Relaxed structures: I41/amd ZrSiO4(100) on I41/amd HfSiO4(100)

1 cell of ZrSiO4(100) on 1 of HfSiO4(100), with [001] along [001]; the film is strained by −0.4% and −0.7% in the plane and +0.5% along its normal. The learned potential PET-MAD placed the film on the substrate, for up to three pairs of terminations. DFT then relaxed up to 6 Å on each side of the interface, with the rest of the substrate held and the rest of the film rigid, and the same atoms of each slab alone.

The strained slab of I41/amd ZrSiO4(100) alone (48 O, 12 Si and 12 Zr atoms), relaxed in r2SCAN+rVV10:
72
Lattice="5.9625 0 0 0 6.557 0 0 0 32" pbc="T T F"
O 5.715 0 6.538
O 4.721 3.278 6.538
Si 4.511 0 7.601
O 3.37 1.181 7.586
O 1.103 2.097 7.586
Si 5.924 3.279 7.601
O 1.103 4.46 7.586
O 3.369 5.375 7.586
Zr 1.432 0 7.76
Zr 3.041 3.279 7.76
O 5.475 0 8.949
O 4.96 3.279 8.949
O 1.889 0 9.803
O 2.583 3.279 9.803
Si 2.967 0.001 11.024
Zr 5.939 0.001 11.021
O 4.037 1.216 11.026
O 0.435 2.064 11.026
Si 1.505 3.279 11.024
Zr 4.495 3.279 11.021
O 0.435 4.494 11.027
O 4.036 5.343 11.027
O 1.91 0.002 12.244
O 2.562 3.278 12.244
O 5.543 0 13.117
O 4.891 3.28 13.117
Zr 1.494 0.001 14.34
Si 4.481 0.001 14.34
O 3.403 1.208 14.341
O 1.069 2.071 14.34
Zr 2.978 3.279 14.34
Si 5.953 3.279 14.34
O 1.069 4.487 14.34
O 3.401 5.351 14.34
O 5.543 -0.001 15.564
O 4.891 3.281 15.563
O 1.91 0.002 16.437
O 2.562 3.278 16.436
Si 2.972 0.001 17.66
Zr 5.959 0.001 17.66
O 4.05 1.209 17.66
O 0.42 2.073 17.659
Si 1.5 3.279 17.66
Zr 4.476 3.279 17.66
O 0.422 4.487 17.66
O 4.05 5.349 17.66
O 1.91 0.002 18.883
O 2.562 3.278 18.883
O 5.543 0 19.756
O 4.891 3.28 19.756
Zr 1.512 0.001 20.981
Si 4.486 -0.001 20.976
O 3.416 1.213 20.971
O 1.056 2.065 20.971
Zr 2.96 3.279 20.981
Si 5.948 3.279 20.976
O 1.056 4.493 20.971
O 3.414 5.344 20.971
O 5.56 0.001 22.198
O 4.873 3.277 22.196
O 1.976 0 23.05
O 2.498 3.277 23.05
Zr 4.409 3.277 24.237
Zr 0.063 6.556 24.237
O 4.08 1.183 24.415
O 0.392 2.094 24.417
Si 1.533 3.276 24.401
O 0.393 4.46 24.414
O 4.081 5.373 24.415
Si 2.94 6.556 24.401
O 2.73 3.278 25.466
O 1.741 6.556 25.464
